Relaxed structures: amorphous As10Sb10Te58Se22

A learned potential made each cell by melting and quenching, and DFT then relaxed it at 0 K.

A cell of the glass, with its volume free (10 As, 10 Sb, 22 Se and 58 Te atoms), relaxed in r2SCAN+rVV10:
100
Lattice="15.0267 0 0 0 15.0267 0 0 0 15.0267" pbc="T T T"
Te 2.781 6.911 0.288
Sb 5.607 0.749 0.529
Te 1.267 10.783 0.808
Te 12.547 0.645 1.052
Se 4.751 9.513 1.097
Se 12.295 11.347 1.438
Te 13.255 7.213 1.49
As 7.062 9.614 1.689
Te 6.597 13.437 1.794
Te 14.944 14.636 1.864
Te 9.434 5.858 2.032
Te 6.932 6.952 2.022
Te 3.893 3.969 2.145
Te 12.922 4.461 2.219
Te 0.783 4.149 2.275
As 14.105 10.111 2.372
Te 7.338 2.687 2.483
Se 1.625 8.111 2.962
Te 2.734 12.266 3.146
Te 3.555 1.356 3.201
Te 9.765 1.61 3.466
Se 10.083 9.464 3.525
Sb 3.885 9.643 3.743
Te 12.684 7.989 4.237
Te 6.842 10.56 4.174
As 5.888 1.626 4.474
Te 4.408 5.166 4.629
Te 14.784 11.622 4.554
Te 6.627 14.131 4.569
Te 12.221 14.72 4.701
Te 10.098 5.837 4.761
Te 14.552 1.182 4.911
As 8.394 8.247 4.862
Te 10.335 11.591 5.041
Te 0.367 7.474 5.055
Te 3.333 13.838 5.568
Te 1.989 4.636 5.876
Te 7.874 4.668 5.921
Te 9.105 2.202 6.189
Te 12.684 10.766 6.235
Se 3.121 10.276 6.441
Te 0.678 14.133 6.538
Se 5.812 7.615 6.583
Se 9.205 8.577 7.104
Te 10.677 14.463 7.126
Se 12.312 3.373 7.154
As 3.491 8.076 7.329
As 14.399 4.516 7.408
Te 2.595 2.497 7.69
Se 6.752 11.22 7.683
Te 6.028 14.702 7.727
Se 13.377 6.63 7.788
Te 5.457 2.697 8.193
Te 0.049 8.585 8.233
As 7.087 8.83 8.242
Te 1.086 11.611 8.651
Sb 3.989 11.432 9.101
Te 12.414 13.337 9.057
Te 8.23 2.69 9.331
Se 10.133 5.821 9.36
Se 4.028 8.864 9.531
Te 8.223 14.809 9.459
Sb 11.275 3.474 9.564
Te 0.378 3.769 9.746
Te 4.378 5.036 9.709
Te 13.816 0.651 9.761
Te 8.085 11.686 9.825
Te 6.791 5.972 10.789
As 14.624 7.966 10.784
Se 12.389 8.8 10.954
Se 4.009 1.103 11.093
Se 13.214 4.496 11.085
Te 14.876 12.223 11.068
Sb 11.037 6.625 11.658
Se 4.095 11.32 11.786
Sb 6.064 12.974 12.016
Se 10.645 0.774 12.07
Te 8.975 8.576 12.142
Te 0.91 9.829 12.08
Sb 6.758 3.148 12.187
Sb 2.943 3.287 12.172
Te 13.256 0.705 12.528
As 2.707 14.59 12.468
Te 3.092 7.241 12.585
Te 5.837 7.765 12.743
Te 11.167 12.187 12.763
Se 7.398 0.707 13.496
Se 8.817 4.139 13.478
Se 7.27 11.411 13.74
Te 1.39 1.381 13.799
Se 4.83 3.788 13.904
Te 14.126 6.091 13.884
Sb 12.475 10.103 14.118
Se 4.291 13.804 14.164
Sb 9.683 1.8 14.27
Te 12.964 3.083 14.62
Te 10.208 8.427 14.61
Te 0.311 13.001 14.571
As 1.22 4.865 14.739
Te 9.246 12.71 14.693

A cell of the glass, with its volume free (10 As, 10 Sb, 22 Se and 58 Te atoms), relaxed in r2SCAN+rVV10:
100
Lattice="15.0362 0 0 0 15.0362 0 0 0 15.0362" pbc="T T T"
As 1.603 14.711 0.049
Te 8.699 13.911 0.518
Te 6.122 11.464 0.565
Te 3.22 1.702 0.678
As 2.42 5.315 0.847
Te 13.013 13.983 0.931
Te 6.518 6.33 0.994
Sb 7.205 1.909 1.312
Se 0.332 6.552 1.301
As 2.948 12.078 1.408
Se 10.849 9.859 1.463
Se 2.22 9.833 1.792
As 12.919 8.8 1.976
Te 9.18 6.214 2.06
Se 1.186 13.582 2.2
Sb 14.932 3.124 2.346
Te 12.098 3.356 2.313
Te 5.606 4.155 2.378
Te 4.714 0.099 2.854
Te 9.863 12.69 3.192
Te 4.861 12.26 3.345
Se 8.825 1.767 3.366
Te 9.604 8.649 3.445
Se 13.693 10.545 3.465
Sb 12.413 0.342 3.84
As 8.065 14.538 3.837
Te 5.622 8.882 3.88
As 0.85 9.649 3.886
Se 14.923 1.203 4.1
Te 3.454 7.116 4.151
Te 3.306 1.474 4.896
As 12.041 4.088 4.854
Se 1.35 11.669 5.092
Se 13.161 13.258 5.168
Te 14.741 4.245 5.259
Te 8.295 4.849 5.274
Se 5.388 2.826 5.498
Te 14.733 7.041 5.569
Te 10.209 11.306 5.717
Te 11.487 1.875 6.094
Te 8.777 7.39 6.231
As 3.241 10.817 6.364
Te 7.554 11.946 6.427
Te 4.025 5.681 6.502
Te 6.364 8.788 6.546
Te 8.253 14.683 6.479
Te 12.267 7.697 6.632
Te 4.411 13.21 6.595
Se 1.074 14.269 7.226
Sb 13.503 14.101 7.568
As 14.985 10.024 7.794
Te 8.213 3.755 7.895
Te 11.727 5.273 7.884
Se 3.081 7.697 7.864
Te 2.2 2.053 8.006
Sb 5.932 2.14 8.028
Te 14.689 2.89 8.532
Se 2.199 10.711 8.559
Se 13.52 11.699 8.717
Te 10.386 13.811 9.009
Se 4.267 13.614 9.103
Te 3.951 3.976 9.189
Se 10.15 9.931 9.262
Te 0.191 6.359 9.44
Sb 1.704 13.409 9.625
Te 10.997 1.415 9.795
Se 14.492 8.824 9.842
Te 7.855 8.68 9.854
As 3.92 7.902 10.156
Se 5.791 6.575 10.443
Te 6.277 10.851 10.392
Te 13.645 1.219 10.636
Te 11.395 5.103 10.593
Te 7.398 2.926 11.029
Te 2.117 6.295 11.449
Te 4.323 1.746 11.464
Te 11.643 13.069 11.524
Sb 11.353 9.959 11.554
Te 8.049 0.354 11.796
Te 1.808 0.58 11.75
Sb 13.926 4.722 11.836
Te 1.108 11.095 12.485
Te 3.626 12.783 12.5
Te 9.871 7.445 12.717
Se 13.792 7.241 12.752
Te 5.29 10.449 13.079
Te 9.57 11.466 13.077
Te 14.197 12.912 13.152
Te 5.737 14.864 13.238
Te 6.92 4.609 13.423
Se 12.271 4.164 13.902
Te 1.613 3.449 14.017
Te 8.086 9.151 14.162
Sb 0.757 8.293 14.409
Se 3.675 6.675 14.466
Sb 11.958 6.64 14.589
Te 8.99 3.393 14.744
Te 10.889 0.342 14.81
Te 14.538 1.343 14.962
Se 13.726 9.788 14.968

A cell of the glass, with its volume free (10 As, 10 Sb, 22 Se and 58 Te atoms), relaxed in r2SCAN+rVV10:
100
Lattice="15.0355 0 0 0 15.0355 0 0 0 15.0355" pbc="T T T"
Se 13.136 8.465 0.064
Te 9.287 8.788 0.12
As 5.445 10.784 0.21
Te 2.174 14.189 0.176
Te 1.402 3.441 0.373
Se 5.795 8.402 0.372
As 11.52 10.223 0.38
Te 7.015 14.634 0.496
Te 12.82 14.79 0.831
Te 0.141 12.15 1.01
As 11.73 6.806 1.129
Te 9.251 12.981 1.229
Te 11.156 1.897 1.433
Se 13.627 5.337 1.665
Se 1.825 8.245 1.655
Te 3.066 4.838 2.245
Se 6.605 11.163 2.317
Te 7.114 4.921 2.434
Se 0.808 0.98 2.596
Te 5.349 2.803 2.777
Te 7.733 1.091 2.858
Te 3.769 13.817 3.08
Sb 11.558 11.946 3.322
As 1.605 9.583 3.598
Sb 5.128 7.355 3.739
Te 10.946 9.167 3.734
Te 4.611 11.286 3.903
Te 10.288 5.135 4.02
Sb 0.976 13.738 3.979
Se 14.397 8.797 4.107
Te 14.694 2.671 4.266
Te 1.425 4.855 4.599
Se 7.132 8.768 4.675
Te 11.436 1.144 4.752
Se 9.424 12.484 4.761
As 6.802 14.344 4.865
Te 9.287 2.833 5.242
Se 13.242 12.465 5.266
Te 2.8 7.927 5.352
Se 5.96 5.53 5.483
Te 12.505 5.494 5.7
Te 4.596 0.292 5.895
Te 0.731 0.371 6.283
As 7.717 7.006 6.261
Sb 14.049 10.03 6.385
Te 11.039 9.249 6.513
Se 8.213 0.106 6.654
Te 1.855 11.057 6.713
Sb 10.715 12.124 6.948
As 5.181 9.606 7.333
Te 11.538 0.482 7.452
Te 1.736 3.991 7.875
Te 6.195 12.055 7.881
Te 11.204 5.331 8.103
Te 14.799 7.55 8.085
Se 13.564 1.878 8.23
Se 7.675 4.411 8.15
Te 1.233 13.304 8.168
Te 6.122 0.72 8.26
Se 6.71 8.016 8.263
As 5.372 3.628 8.488
Te 3.613 5.887 8.458
Te 8.613 11.405 8.915
Te 13.517 11.728 9.198
As 12.07 3.081 9.675
Te 3.895 9.108 9.658
Te 11.552 9.795 9.731
Te 3.42 1.064 9.8
Sb 0.742 9.832 9.924
Sb 12.977 7.304 10.227
Te 0.972 3.055 10.512
Sb 7.574 5.234 10.638
Te 10.867 13.973 10.605
Te 4.13 11.747 10.754
Se 5.58 3.577 10.886
Se 13.717 4.307 10.994
Te 8.2 14.763 11.134
Se 9.456 3.736 11.677
Te 2.176 5.717 11.718
Te 14.509 14.174 11.7
Te 4.8 14.732 11.807
Te 12.264 0.965 11.899
Se 14.539 8.701 11.87
Te 6.852 10.052 11.858
Te 1.611 11.844 12.037
Te 9.117 8.303 12.501
Se 2.96 8.125 12.685
Te 8.41 1.757 12.991
Sb 5.397 7.356 13.055
Te 1.069 0.881 13.19
Te 11.59 11.659 13.227
Se 7.287 11.598 13.814
Te 0.492 5.621 13.959
Te 4.441 1.041 14.187
Te 4.788 4.792 14.251
Se 10.978 5.457 14.294
As 10.817 13.907 14.372
Te 7.52 4.676 14.73
Te 1.537 10.061 14.764
Sb 12.776 3.643 14.898

A cell of the glass, with its volume free (10 As, 10 Sb, 22 Se and 58 Te atoms), relaxed in r2SCAN+rVV10:
100
Lattice="14.9732 0 0 0 14.9732 0 0 0 14.9732" pbc="T T T"
As 11.015 3.94 -0.001
Sb 13.109 11.502 0.139
Se 2.361 0.589 0.289
Te 5.94 14.234 0.272
Se 0.26 9.456 0.519
Te 8.399 11.072 0.932
As 3.186 8.272 0.976
Te 9.977 7.77 1.059
Te 5.856 7.946 1.135
Te 8.233 2.186 1.34
As 9.159 13.558 1.252
Te 2.048 5.861 1.361
Te 2.619 11.979 1.428
As 3.918 14.623 1.923
As 5.648 5.448 2.023
Te 8.262 4.874 2.056
Sb 12.337 14.784 2.101
Te 14.658 2.668 2.233
Te 10.881 10.128 2.228
Se 14.291 13.092 2.246
Te 12.09 6.186 2.345
Te 5.205 2.001 2.723
Te 13.333 8.709 3.275
Se 10.478 13.344 3.288
Te 2.136 8.541 3.748
Te 14.339 4.891 3.946
Te 2.767 2.538 4.04
Se 5.006 11.694 4.014
Se 10.963 2.679 4.103
As 7.479 11.729 4.224
Sb 5.294 8.674 4.346
Se 5.577 6.003 4.39
Te 13.719 11.539 4.636
Se 7.875 9.403 4.669
Te 2.198 14.267 4.805
Te 6.737 0.109 4.852
Sb 12.665 1.076 5.139
Te 10.222 6.57 5.121
As 4.709 13.566 5.586
Sb 2.851 6.536 5.677
Se 7.938 3.359 5.865
Te 1.795 11.694 5.923
Te 12.885 7.103 6.08
Te 14.721 2.83 6.153
Te 4.338 2.445 6.407
Sb 10.401 3.811 6.457
Te 7.7 12.944 6.588
Se 4.55 8.146 6.841
Te 10.764 11.457 6.842
Se 0.837 7.876 6.976
Te 13.316 10.31 7.302
Te 8.722 7.494 7.369
Te 11.138 0.871 7.581
Se 0.126 0.559 7.74
Sb 6.704 4.559 7.828
Te 2.63 3.999 7.957
Te 3.384 12.277 8.181
Te 12.756 5.588 8.444
Se 6.436 2.069 8.723
Te 9.134 5.328 9.109
Se 9.72 10.826 9.072
Sb 13.336 1.787 9.251
Te 0.904 6.738 9.28
Te 14.172 12.215 9.264
Sb 2.5 1.267 9.403
Te 1.538 10.845 9.756
Te 8.671 14.713 9.929
Te 11.907 7.729 10.053
Te 3.428 7.812 10.126
Te 6.531 8.442 10.079
Te 5.892 11.211 10.356
Te 4.267 5.072 10.614
Te 10.459 12.758 10.58
As 14.269 8.48 10.843
Te 5.084 2.099 10.947
Se 0.95 2.74 10.947
Se 10.604 2.806 10.985
Se 13.231 0.027 11.158
Se 1.965 14.348 11.252
Te 12.543 4.272 11.627
Te 6.553 14.266 11.807
As 0.32 0.76 12.291
Te 8.158 8.372 12.358
Se 14.953 6.815 12.497
Te 7.419 11.599 12.658
Te 12.17 9.675 12.821
Te 7.909 5.601 12.871
Te 1.431 10.118 13.177
Te 5.197 5.445 13.281
Se 11.196 5.746 13.306
Se 3.631 8.849 13.484
Se 14.602 12.934 13.483
Te 9.322 2.384 13.596
As 2.066 12.659 13.902
Te 1.958 4.397 13.964
Te 3.901 2.461 14.217
Sb 13.371 7.641 14.419
Te 11.247 13.765 14.482
Te 13.589 3.23 14.631
Te 4.937 11.628 14.657

A cell of the glass, with its volume free (10 As, 10 Sb, 22 Se and 58 Te atoms), relaxed in r2SCAN+rVV10:
100
Lattice="14.9439 0 0 0 14.9439 0 0 0 14.9439" pbc="T T T"
Te 13.69 8.12 0.031
Sb 13.426 13.131 0.036
Te 7.041 12.006 0.418
As 7.698 3.6 0.589
Se 0.648 4.408 0.551
As 1.911 14.245 0.605
Se 9.484 6.743 1.035
Se 3.741 3.639 1.164
Te 1.202 8.355 1.238
Te 8.6 9.82 1.234
Te 11.18 10.825 1.277
Sb 4.785 1.268 1.494
Te 9.965 0.206 1.647
Sb 11.236 4.795 1.57
Se 0.024 0.218 1.688
Te 5.127 7.529 1.75
Se 2.424 12.184 1.917
Se 12.869 2.557 2.863
Te 14.285 11.275 3.049
Te 7.788 14.275 3.13
Sb 4.854 4.959 3.172
Sb 0.04 4.137 3.264
Te 13.03 6.308 3.372
Se 9.51 4.128 3.522
As 3.872 13.2 3.477
Te 1.902 1.319 3.713
Sb 11.94 14.625 3.697
Te 6.501 1.672 3.767
As 11.808 10.6 3.859
Te 4.007 8.95 3.99
Te 5.614 11.198 4.032
Se 2.645 5.904 4.235
Te 9.243 7.025 4.375
Se 10.849 12.517 4.904
Sb 11.567 3.495 5.025
Te 8.204 9.488 5.308
Se 10.571 1.043 5.457
Te 3.863 2.415 5.476
Te 14.729 12.535 5.564
Te 7.095 5.656 5.773
Te 0.217 7.463 5.788
Te 2.534 13.119 5.786
Te 14.704 0.845 5.962
Se 14.794 3.517 6.291
Sb 2.41 4.633 6.6
Te 2.582 10.133 6.737
Te 12.728 7.096 7.101
Te 7.902 12.936 7.099
Te 6.764 8.053 7.211
Te 5.507 14.309 7.297
Te 7.776 2.088 7.357
Te 9.44 4.303 7.587
Te 12.485 0.115 7.71
Se 5.208 5.125 7.928
Te 2.008 7.621 8.014
As 4.848 10.587 8.072
Te 12.556 10.998 8.574
Se 9.623 10.05 8.655
As 5.676 2.911 8.754
Te 0.292 12.084 8.834
Te 2.536 1.956 9.062
Te 4.081 12.888 9.311
Te 9.452 13.738 9.283
Te 11.299 3.045 9.375
Te 13.374 8.487 9.384
Te 14.853 2.604 9.636
Se 0.384 5.204 9.777
Te 10.303 7.709 9.854
Te 14.055 14.346 9.958
Te 4.165 8.998 10.065
As 9.375 11.408 10.65
Se 6.932 3.164 10.799
Te 7.646 7.257 10.782
Se 6.956 11.292 10.819
Se 3.872 5.375 11.124
Te 11.469 5.13 11.209
Te 3.159 0.328 11.384
Te 2.561 10.846 11.444
Sb 6.873 13.787 11.548
As 1.582 5.258 11.898
Te 10.836 0.401 12.093
Se 1.433 7.657 12.057
Se 14.494 1.977 12.294
As 9.019 5.152 12.494
Sb 5.023 3.521 12.574
Te 14.155 9.904 12.623
Te 12.197 11.79 12.705
Te 8.175 8.833 13.113
Te 1.936 2.116 13.202
Te 4.74 13.566 13.522
Te 8.894 13.369 13.561
As 10.098 7.102 13.674
Te 4.203 10.754 13.692
Se 0.768 13.107 13.754
Te 6.5 5.471 14.035
Se 9.709 3.386 14.229
Te 13.658 5.332 14.207
Te 3.048 7.563 14.188
Te 12.415 0.783 14.296
Se 6.724 1.56 14.655

A cell of the glass, with its volume free (10 As, 10 Sb, 22 Se and 58 Te atoms), relaxed in r2SCAN+rVV10:
100
Lattice="14.9805 0 0 0 14.9805 0 0 0 14.9805" pbc="T T T"
Te 2.229 3.916 0.161
Se 10.691 3.724 0.445
Te 7.932 13.049 0.519
Te 8.789 7.059 0.634
Se 13.382 11.564 0.693
As 11.181 5.979 0.963
Te 0.974 1.366 1.151
Te 9.849 9.504 1.304
Sb 8.262 2.159 1.422
Te 5.768 11.606 1.529
Se 2.867 10.295 1.808
Sb 4.489 14.971 1.811
Te 11.861 14.565 1.916
As 1.643 12.348 2.355
Te 0.068 7.843 2.486
Te 4.293 6.915 2.775
Te 14.533 3.134 2.873
Te 13.604 10.268 2.901
Te 7.103 14.705 2.949
Te 1.724 5.241 3.042
Te 10.295 12.652 3.168
Te 3.804 2.309 3.336
Te 10.705 2.334 3.447
Te 6.833 4.277 3.438
Se 7.019 9.184 3.524
As 2.197 8.928 3.737
Se 3.213 13.595 3.658
Te 13.873 14.937 3.837
Te 10.924 8.74 3.924
Te 9.383 4.863 4.398
As 5.982 2.167 4.777
Te 12.673 5.195 4.816
Te 8.498 7.826 5.124
Sb 5.751 10.911 5.124
Te 0.872 11.024 5.134
Te 11.861 12.109 5.449
Te 0.678 2.405 5.539
Te 10.098 0.703 5.609
Se 4.607 6.299 5.561
Te 1.462 6.355 5.823
Se 7.653 12.494 5.998
As 12.468 14.58 6.065
Te 13.791 7.424 6.154
Se 13.42 3.423 6.468
As 3.844 8.323 6.57
As 4.472 0.085 6.704
Te 2.894 11.663 7.013
Te 4.935 2.643 7.186
Se 5.922 9.438 7.226
Te 2.054 14.313 7.62
Te 9.073 11.122 7.71
Se 14.014 11.309 8.146
Te 10.653 7.822 8.172
Se 0.94 2.019 8.302
Sb 10.691 4.758 8.299
Se 8.106 4.859 8.463
As 8.096 7.279 8.595
Se 3.337 7.4 8.746
Te 5.729 13.742 8.653
As 1.912 4.162 8.8
Te 8.076 0.69 8.923
Te 14.168 8.951 9.015
Te 10.745 1.904 9.287
Te 12.028 12.604 9.412
Sb 2.336 9.684 9.703
Se 0.054 5.224 9.937
Te 13.817 14.603 10.195
Te 8.252 11.47 10.313
Se 4.766 10.535 10.498
Sb 3.875 14.697 10.617
Te 5.282 2.234 10.653
Se 11.255 5.414 10.751
Te 9.456 14.024 10.879
Te 3.104 3.888 11.193
Te 8.443 7.847 11.154
Se 1.806 12.318 11.243
Te 5.778 7.644 11.847
Sb 10.74 3.106 11.926
Sb 14.172 3.691 11.896
Te 1.797 7.875 11.894
Te 12.279 10.559 11.875
Se 8.203 3.574 12.031
Te 1.183 1.702 12.132
As 3.845 11.544 12.507
Se 5.241 13.55 12.54
Sb 7.454 1.23 12.977
Te 13.874 14.96 12.969
Te 11.007 12.601 13.261
Sb 0.15 12.117 13.352
Te 5.873 5.427 13.635
Se 12.045 6.53 13.709
Te 8.46 10.814 13.662
Te 0.856 9.238 14.057
Te 14.767 5.143 14.319
Te 5.9 9.659 14.388
Se 9.604 0.745 14.488
Te 12.741 9.056 14.453
Se 6.021 2.246 14.911
Te 3.667 6.616 14.87
Te 2.23 13.345 14.871
